Relaxed crystal structures

Tl2Ag2ZrTe4 (C222), relaxed in r2SCAN+rVV10:
{"group": "C222", "cell": {"a": 6.322, "b": 14.518, "c": 6.317}, "sites": [["Tl", "4k", 0.25, 0.25, 0.2305], ["Ag", "2a", 0, 0, 0], ["Ag", "2c", 0.5, 0, 0.5], ["Zr", "2b", 0, 0.5, 0], ["Te", "8l", 0.2457, 0.3843, 0.7542]]}

LiTlZn2Te4 (I-42m), relaxed in r2SCAN+rVV10:
{"group": "I-42m", "cell": {"a": 6.21, "c": 12.676}, "sites": [["Li", "2a", 0, 0, 0], ["Tl", "2b", 0, 0, 0.5], ["Zn", "4d", 0, 0.5, 0.25], ["Te", "8i", 0.2377, 0.2377, 0.1337]]}

TlCuZn2Te4 (I-42m), relaxed in r2SCAN+rVV10:
{"group": "I-42m", "cell": {"a": 6.171, "c": 12.361}, "sites": [["Cu", "2a", 0, 0, 0], ["Tl", "2b", 0, 0, 0.5], ["Zn", "4d", 0, 0.5, 0.25], ["Te", "8i", 0.228, 0.228, 0.1298]]}

TlZn3PTe3 (R3m), relaxed in r2SCAN+rVV10:
{"group": "R3m", "cell": {"a": 8.537, "c": 10.573}, "sites": [["Tl", "3a", 0, 0, 0], ["P", "3a", 0, 0, 0.2405], ["Zn", "9b", 0.1538, -0.1538, 0.2962], ["Te", "9b", -0.1743, 0.1743, -0.1189]]}

TlAgZn2Te4 (I-42m), relaxed in r2SCAN+rVV10:
{"group": "I-42m", "cell": {"a": 6.268, "c": 12.692}, "sites": [["Ag", "2a", 0, 0, 0], ["Tl", "2b", 0, 0, 0.5], ["Zn", "4d", 0, 0.5, 0.25], ["Te", "8i", 0.2422, 0.2422, 0.1354]]}

TlAgZn3Te5 (P1), relaxed in r2SCAN+rVV10:
{"group": "P1", "cell": {"a": 6.257, "b": 7.633, "c": 7.668, "alpha": 80.59, "beta": 65.92, "gamma": 65.75}, "sites": [["Tl", "1a", 0, 0, 0], ["Ag", "1a", 0.7942, 0.5919, 0.7967], ["Zn", "1a", 0.6029, 0.2022, 0.5959], ["Zn", "1a", 0.3943, 0.7928, 0.4033], ["Zn", "1a", 0.1802, 0.398, 0.2127], ["Te", "1a", 0.173, 0.3089, 0.8977], ["Te", "1a", 0.9447, 0.9, 0.6818], ["Te", "1a", 0.7366, 0.497, 0.4919], ["Te", "1a", 0.5156, 0.1013, 0.3211], ["Te", "1a", 0.3521, 0.6778, 0.1175]]}
